Relaxed structures from a DFT study of SiH3 adsorbed on Rh(111) precovered with 1.3 acac per nm²

They can include metastable forms and reference structures, such as a clean host or a free molecule. Learned potentials proposed many of the starting structures, and made any amorphous part.

A slab (C10H17O4Rh100Si), relaxed in rev-vdW-DF2 with the first 50 atoms held:
132
Lattice="13.4753 0 0 -6.7377 11.67 0 0 0 25" pbc="T T F"
Rh 0 1.556 6
Rh 2.695 1.556 6
Rh 5.39 1.556 6
Rh 8.085 1.556 6
Rh 10.78 1.556 6
Rh -1.347 3.89 6
Rh 1.348 3.89 6
Rh 4.043 3.89 6
Rh 6.738 3.89 6
Rh 9.433 3.89 6
Rh -2.695 6.224 6
Rh 0 6.224 6
Rh 2.695 6.224 6
Rh 5.39 6.224 6
Rh 8.085 6.224 6
Rh -4.043 8.558 6
Rh -1.347 8.558 6
Rh 1.348 8.558 6
Rh 4.043 8.558 6
Rh 6.738 8.558 6
Rh -5.39 10.892 6
Rh -2.695 10.892 6
Rh 0 10.892 6
Rh 2.695 10.892 6
Rh 5.39 10.892 6
Rh 1.348 0.778 8.2
Rh 4.043 0.778 8.2
Rh 6.738 0.778 8.2
Rh 9.433 0.778 8.2
Rh 12.128 0.778 8.2
Rh 0 3.112 8.2
Rh 2.695 3.112 8.2
Rh 5.39 3.112 8.2
Rh 8.085 3.112 8.2
Rh 10.78 3.112 8.2
Rh -1.347 5.446 8.2
Rh 1.348 5.446 8.2
Rh 4.043 5.446 8.2
Rh 6.738 5.446 8.2
Rh 9.433 5.446 8.2
Rh -2.695 7.78 8.2
Rh 0 7.78 8.2
Rh 2.695 7.78 8.2
Rh 5.39 7.78 8.2
Rh 8.085 7.78 8.2
Rh -4.043 10.114 8.2
Rh -1.347 10.114 8.2
Rh 1.348 10.114 8.2
Rh 4.043 10.114 8.2
Rh 6.738 10.114 8.2
Rh 6.732 2.338 10.348
Rh -1.355 11.664 10.343
Rh -1.325 2.319 10.385
Rh 1.349 2.327 10.357
Rh 4.035 2.331 10.354
Rh 9.438 2.335 10.35
Rh -2.687 4.679 10.386
Rh 0.023 4.653 10.39
Rh 2.699 4.674 10.363
Rh 5.359 4.66 10.402
Rh 8.082 4.675 10.352
Rh -4.043 7.007 10.367
Rh -1.359 6.985 10.367
Rh 1.35 7.007 10.359
Rh 4.047 7.008 10.37
Rh 6.733 7.012 10.355
Rh -5.372 9.332 10.419
Rh -2.695 9.327 10.355
Rh -0.003 9.329 10.352
Rh 2.695 9.335 10.361
Rh 5.4 9.337 10.357
Rh -4.049 11.644 10.395
Rh -6.727 11.668 10.373
Rh 1.316 11.653 10.398
Rh 4.042 11.668 10.352
Rh 2.698 1.553 12.536
Rh 5.414 1.585 12.496
Rh 8.094 1.579 12.525
Rh 10.771 1.569 12.524
Rh -1.346 3.883 12.519
Rh 9.428 3.878 12.52
Rh -0.008 6.242 12.518
Rh 8.079 6.216 12.508
Rh -1.328 8.545 12.541
Rh 1.321 8.573 12.536
Rh 6.733 8.559 12.525
Rh 5.369 10.909 12.51
Rh -2.676 10.956 12.533
Rh 1.343 3.945 12.564
Rh 4.004 3.866 12.629
Rh 6.771 3.869 12.557
Rh -2.688 6.211 12.602
Rh 5.438 6.23 12.636
Rh 2.649 6.252 12.612
Rh 4.061 8.628 12.642
Rh -5.385 10.89 12.58
Rh -0.031 10.913 12.601
Rh 2.681 10.954 12.557
Rh -0.003 1.558 12.713
Rh -4.029 8.546 12.687
H 2.663 9.421 13.539
H 5.451 4.641 13.552
O 2.502 3.533 14.292
H 2.505 6.232 14.257
O -1.486 10.58 14.264
Si 4.132 7.068 14.35
C 2.318 2.178 14.51
C -1.698 9.226 14.493
O -2.965 6.523 14.608
C -3.157 8.931 14.633
O -5.629 11.134 14.614
C 0.865 1.859 14.67
C 0.364 0.527 14.844
C -3.688 7.609 14.813
H 0.278 2.662 15.136
H -3.755 9.748 15.058
H 4.332 1.858 15.23
H 7.939 6.564 15.204
H 0.296 8.873 15.245
H 5.278 11.102 15.204
C 3.298 1.601 15.508
C -0.745 8.63 15.505
C 12.575 0.284 15.627
H 3.206 0.509 15.563
C 8.518 7.414 15.602
H -0.866 7.54 15.556
H 7.893 8.318 15.601
H 11.926 1.168 15.654
H 3.09 2.032 16.505
H -0.963 9.062 16.5
H 8.792 7.167 16.643
H 12.857 0.011 16.66

A slab (C10H17O4Rh100Si), relaxed in rev-vdW-DF2 with the first 50 atoms held:
132
Lattice="13.4753 0 0 -6.7377 11.67 0 0 0 25" pbc="T T F"
Rh 0 1.556 6
Rh 2.695 1.556 6
Rh 5.39 1.556 6
Rh 8.085 1.556 6
Rh 10.78 1.556 6
Rh -1.347 3.89 6
Rh 1.348 3.89 6
Rh 4.043 3.89 6
Rh 6.738 3.89 6
Rh 9.433 3.89 6
Rh -2.695 6.224 6
Rh 0 6.224 6
Rh 2.695 6.224 6
Rh 5.39 6.224 6
Rh 8.085 6.224 6
Rh -4.043 8.558 6
Rh -1.347 8.558 6
Rh 1.348 8.558 6
Rh 4.043 8.558 6
Rh 6.738 8.558 6
Rh -5.39 10.892 6
Rh -2.695 10.892 6
Rh 0 10.892 6
Rh 2.695 10.892 6
Rh 5.39 10.892 6
Rh 1.348 0.778 8.2
Rh 4.043 0.778 8.2
Rh 6.738 0.778 8.2
Rh 9.433 0.778 8.2
Rh 12.128 0.778 8.2
Rh 0 3.112 8.2
Rh 2.695 3.112 8.2
Rh 5.39 3.112 8.2
Rh 8.085 3.112 8.2
Rh 10.78 3.112 8.2
Rh -1.347 5.446 8.2
Rh 1.348 5.446 8.2
Rh 4.043 5.446 8.2
Rh 6.738 5.446 8.2
Rh 9.433 5.446 8.2
Rh -2.695 7.78 8.2
Rh 0 7.78 8.2
Rh 2.695 7.78 8.2
Rh 5.39 7.78 8.2
Rh 8.085 7.78 8.2
Rh -4.043 10.114 8.2
Rh -1.347 10.114 8.2
Rh 1.348 10.114 8.2
Rh 4.043 10.114 8.2
Rh 6.738 10.114 8.2
Rh 1.342 2.336 10.348
Rh 8.086 4.673 10.347
Rh -1.337 11.664 10.347
Rh 10.772 0.002 10.375
Rh 4.047 2.342 10.356
Rh 6.743 2.333 10.352
Rh 9.432 2.328 10.353
Rh 12.101 2.321 10.389
Rh -0.008 4.661 10.361
Rh 2.703 4.669 10.363
Rh 5.41 4.664 10.412
Rh 10.765 4.671 10.411
Rh -4.04 7.009 10.371
Rh -1.363 6.987 10.365
Rh 1.35 7.006 10.356
Rh 4.038 6.998 10.375
Rh 6.732 7.01 10.361
Rh -5.37 9.321 10.39
Rh -2.692 9.329 10.357
Rh 0.003 9.327 10.354
Rh 2.7 9.345 10.399
Rh 5.389 9.338 10.361
Rh 1.344 11.64 10.408
Rh -6.733 11.665 10.357
Rh -4.021 11.659 10.382
Rh 0.006 1.567 12.523
Rh 2.675 1.582 12.523
Rh 5.372 1.597 12.503
Rh 8.065 1.562 12.534
Rh -1.348 3.877 12.524
Rh 4.05 3.873 12.532
Rh 9.426 3.956 12.538
Rh -0.011 6.234 12.541
Rh 8.076 6.271 12.5
Rh -1.324 8.55 12.536
Rh 1.341 8.56 12.517
Rh 6.764 8.595 12.523
Rh -5.381 10.915 12.52
Rh 5.431 10.911 12.515
Rh 1.342 3.856 12.558
Rh 6.761 3.898 12.607
Rh -2.67 6.233 12.59
Rh 2.67 6.212 12.624
Rh 5.438 6.224 12.636
Rh 4.065 8.622 12.626
Rh -0.039 10.902 12.588
Rh 2.67 10.899 12.604
Rh -2.697 10.976 12.554
Rh 10.769 1.564 12.714
Rh -4.023 8.582 12.713
H 1.28 5.39 13.563
O 8.197 3.605 14.257
H 5.663 6.305 14.265
H 4.283 8.772 14.253
O -1.479 10.584 14.261
Si 3.954 6.979 14.374
C 8.399 2.249 14.49
C -1.673 9.227 14.492
O -2.908 6.515 14.604
O 2.879 11.224 14.618
C 9.855 1.949 14.652
C -3.128 8.916 14.658
C 10.365 0.62 14.83
C -3.637 7.586 14.84
H 10.438 2.764 15.104
H -3.709 9.723 15.123
H 6.389 1.9 15.203
H 0.338 8.919 15.219
H 5.459 11.215 15.216
H 8.041 6.476 15.266
H 7.539 0.57 15.545
C 7.426 1.66 15.486
H -0.784 7.553 15.53
C -0.695 8.646 15.489
C 11.622 0.39 15.632
C 8.587 7.354 15.648
H 7.925 8.23 15.649
H 12.262 1.281 15.663
H 7.622 2.099 16.482
H -0.911 9.062 16.492
H 11.33 0.117 16.661
H 8.885 7.127 16.687

A slab (C10H17O4Rh100Si), relaxed in rev-vdW-DF2 with the first 50 atoms held:
132
Lattice="13.4753 0 0 -6.7377 11.67 0 0 0 25" pbc="T T F"
Rh 0 1.556 6
Rh 2.695 1.556 6
Rh 5.39 1.556 6
Rh 8.085 1.556 6
Rh 10.78 1.556 6
Rh -1.347 3.89 6
Rh 1.348 3.89 6
Rh 4.043 3.89 6
Rh 6.738 3.89 6
Rh 9.433 3.89 6
Rh -2.695 6.224 6
Rh 0 6.224 6
Rh 2.695 6.224 6
Rh 5.39 6.224 6
Rh 8.085 6.224 6
Rh -4.043 8.558 6
Rh -1.347 8.558 6
Rh 1.348 8.558 6
Rh 4.043 8.558 6
Rh 6.738 8.558 6
Rh -5.39 10.892 6
Rh -2.695 10.892 6
Rh 0 10.892 6
Rh 2.695 10.892 6
Rh 5.39 10.892 6
Rh 1.348 0.778 8.2
Rh 4.043 0.778 8.2
Rh 6.738 0.778 8.2
Rh 9.433 0.778 8.2
Rh 12.128 0.778 8.2
Rh 0 3.112 8.2
Rh 2.695 3.112 8.2
Rh 5.39 3.112 8.2
Rh 8.085 3.112 8.2
Rh 10.78 3.112 8.2
Rh -1.347 5.446 8.2
Rh 1.348 5.446 8.2
Rh 4.043 5.446 8.2
Rh 6.738 5.446 8.2
Rh 9.433 5.446 8.2
Rh -2.695 7.78 8.2
Rh 0 7.78 8.2
Rh 2.695 7.78 8.2
Rh 5.39 7.78 8.2
Rh 8.085 7.78 8.2
Rh -4.043 10.114 8.2
Rh -1.347 10.114 8.2
Rh 1.348 10.114 8.2
Rh 4.043 10.114 8.2
Rh 6.738 10.114 8.2
Rh 1.353 2.331 10.349
Rh 1.352 7.005 10.347
Rh -6.717 11.665 10.345
Rh -1.349 11.664 10.35
Rh 4.042 2.345 10.366
Rh 6.738 2.329 10.35
Rh 9.436 2.328 10.354
Rh 12.128 2.328 10.354
Rh -2.693 4.686 10.383
Rh 0.011 4.661 10.367
Rh 2.697 4.67 10.358
Rh 5.372 4.665 10.376
Rh 8.08 4.671 10.351
Rh -1.349 6.98 10.4
Rh 4.034 6.993 10.403
Rh 6.7 6.995 10.399
Rh 9.429 7.004 10.37
Rh -2.697 9.325 10.355
Rh -0.002 9.331 10.355
Rh 2.695 9.345 10.376
Rh 5.386 9.341 10.375
Rh 8.094 9.31 10.391
Rh -4.027 11.657 10.393
Rh 1.314 11.66 10.391
Rh 4.04 11.659 10.374
Rh 2.677 1.546 12.51
Rh -0.001 1.564 12.523
Rh 5.391 1.595 12.501
Rh 10.792 1.595 12.537
Rh -1.348 3.876 12.513
Rh 6.764 3.882 12.507
Rh 9.429 3.88 12.522
Rh 8.058 6.21 12.51
Rh 2.662 6.279 12.52
Rh -1.343 8.559 12.548
Rh 1.32 8.576 12.506
Rh 6.751 8.564 12.538
Rh -5.4 10.894 12.523
Rh 8.089 1.601 12.551
Rh 1.333 3.87 12.613
Rh -2.692 6.21 12.596
Rh 0.018 6.236 12.555
Rh 5.362 6.212 12.623
Rh -0.051 10.9 12.636
Rh 2.67 10.929 12.64
Rh 5.441 10.94 12.6
Rh -2.701 10.959 12.557
Rh 4.03 3.851 12.661
Rh 4.046 8.541 12.659
Rh -4.044 8.558 12.702
H 8.098 0.027 13.592
O 1.701 5.948 14.343
H 3.986 8.32 14.27
Si 4.085 10.2 14.292
O -1.548 10.572 14.291
C -1.732 9.212 14.506
C 1.787 4.62 14.595
O 4.742 5.826 14.573
O -2.952 6.494 14.611
C 3.116 3.973 14.658
C 4.456 4.541 14.727
C -3.185 8.892 14.66
C -3.693 7.561 14.83
H 6.507 3.923 15.034
H 3.055 2.969 15.091
H -3.776 9.697 15.116
H 7.934 6.493 15.171
H 0.28 8.877 15.224
H -0.257 4.488 15.282
H 5.307 2.659 15.454
C 5.507 3.739 15.469
C -0.755 8.625 15.502
H 0.716 3.022 15.609
C 0.74 4.119 15.569
C 8.511 7.327 15.607
H -0.859 7.534 15.551
H 7.875 8.222 15.642
H 4.092 10.243 15.79
H 5.537 4.088 16.516
H -0.959 9.054 16.501
H 0.976 4.508 16.577
H 8.784 7.035 16.636

A slab (C10H17O4Rh100Si), relaxed in rev-vdW-DF2 with the first 50 atoms held:
132
Lattice="13.4753 0 0 -6.7377 11.67 0 0 0 25" pbc="T T F"
Rh 0 1.556 6
Rh 2.695 1.556 6
Rh 5.39 1.556 6
Rh 8.085 1.556 6
Rh 10.78 1.556 6
Rh -1.347 3.89 6
Rh 1.348 3.89 6
Rh 4.043 3.89 6
Rh 6.738 3.89 6
Rh 9.433 3.89 6
Rh -2.695 6.224 6
Rh 0 6.224 6
Rh 2.695 6.224 6
Rh 5.39 6.224 6
Rh 8.085 6.224 6
Rh -4.043 8.558 6
Rh -1.347 8.558 6
Rh 1.348 8.558 6
Rh 4.043 8.558 6
Rh 6.738 8.558 6
Rh -5.39 10.892 6
Rh -2.695 10.892 6
Rh 0 10.892 6
Rh 2.695 10.892 6
Rh 5.39 10.892 6
Rh 1.348 0.778 8.2
Rh 4.043 0.778 8.2
Rh 6.738 0.778 8.2
Rh 9.433 0.778 8.2
Rh 12.128 0.778 8.2
Rh 0 3.112 8.2
Rh 2.695 3.112 8.2
Rh 5.39 3.112 8.2
Rh 8.085 3.112 8.2
Rh 10.78 3.112 8.2
Rh -1.347 5.446 8.2
Rh 1.348 5.446 8.2
Rh 4.043 5.446 8.2
Rh 6.738 5.446 8.2
Rh 9.433 5.446 8.2
Rh -2.695 7.78 8.2
Rh 0 7.78 8.2
Rh 2.695 7.78 8.2
Rh 5.39 7.78 8.2
Rh 8.085 7.78 8.2
Rh -4.043 10.114 8.2
Rh -1.347 10.114 8.2
Rh 1.348 10.114 8.2
Rh 4.043 10.114 8.2
Rh 6.738 10.114 8.2
Rh 1.354 2.33 10.347
Rh 6.736 2.334 10.347
Rh 1.351 6.998 10.343
Rh -1.352 11.664 10.346
Rh -1.344 2.332 10.351
Rh 4.041 2.346 10.369
Rh 9.433 2.332 10.351
Rh -2.693 4.685 10.382
Rh 0.012 4.66 10.366
Rh 2.698 4.67 10.358
Rh 5.373 4.669 10.38
Rh 8.081 4.678 10.357
Rh -1.345 6.979 10.392
Rh 4.04 7 10.411
Rh 6.702 6.997 10.412
Rh 9.428 7.006 10.381
Rh -2.7 9.322 10.358
Rh -0.003 9.328 10.352
Rh 2.7 9.34 10.364
Rh 5.393 9.341 10.373
Rh 8.092 9.315 10.411
Rh -6.721 11.654 10.358
Rh -4.032 11.651 10.395
Rh 1.322 11.651 10.401
Rh 4.035 11.662 10.354
Rh 2.679 1.549 12.51
Rh 0.001 1.575 12.527
Rh 5.405 1.589 12.505
Rh 8.09 1.575 12.523
Rh 10.775 1.574 12.527
Rh -1.351 3.871 12.511
Rh 6.766 3.875 12.513
Rh 9.432 3.877 12.524
Rh 8.074 6.187 12.523
Rh 2.662 6.274 12.522
Rh -1.329 8.553 12.528
Rh 1.333 8.605 12.502
Rh -5.379 10.912 12.536
Rh 2.671 10.928 12.529
Rh 1.333 3.866 12.609
Rh -2.673 6.205 12.592
Rh 0.023 6.235 12.554
Rh 5.354 6.187 12.62
Rh 6.795 8.53 12.645
Rh 3.972 8.566 12.644
Rh -0.028 10.917 12.608
Rh -2.695 10.957 12.56
Rh 5.391 11.001 12.58
Rh 4.03 3.846 12.667
Rh -4.008 8.561 12.712
H 6.938 8.261 14.226
H 3.643 8.432 14.215
Si 5.385 9.441 14.242
O 1.676 5.94 14.332
O -1.498 10.559 14.266
C -1.654 9.195 14.487
C 1.769 4.61 14.587
O 4.716 5.835 14.574
O -2.815 6.444 14.644
C 3.104 3.973 14.66
C 4.439 4.548 14.736
C -3.099 8.834 14.675
C -3.517 7.491 14.964
H 3.046 2.97 15.097
H 6.492 3.946 15.051
H 0.378 8.923 15.173
H -3.692 9.625 15.155
H -0.274 4.473 15.272
H 5.299 2.676 15.474
C 5.492 3.757 15.485
H 8.163 6.422 15.501
H -0.707 7.543 15.517
C -0.644 8.637 15.467
H 0.704 3.012 15.606
C 0.724 4.109 15.562
H 5.387 9.46 15.737
C 8.8 7.231 15.89
H 8.195 8.129 16.069
H 5.516 4.111 16.531
H -0.845 9.058 16.471
H 0.957 4.503 16.569
H 9.219 6.888 16.852
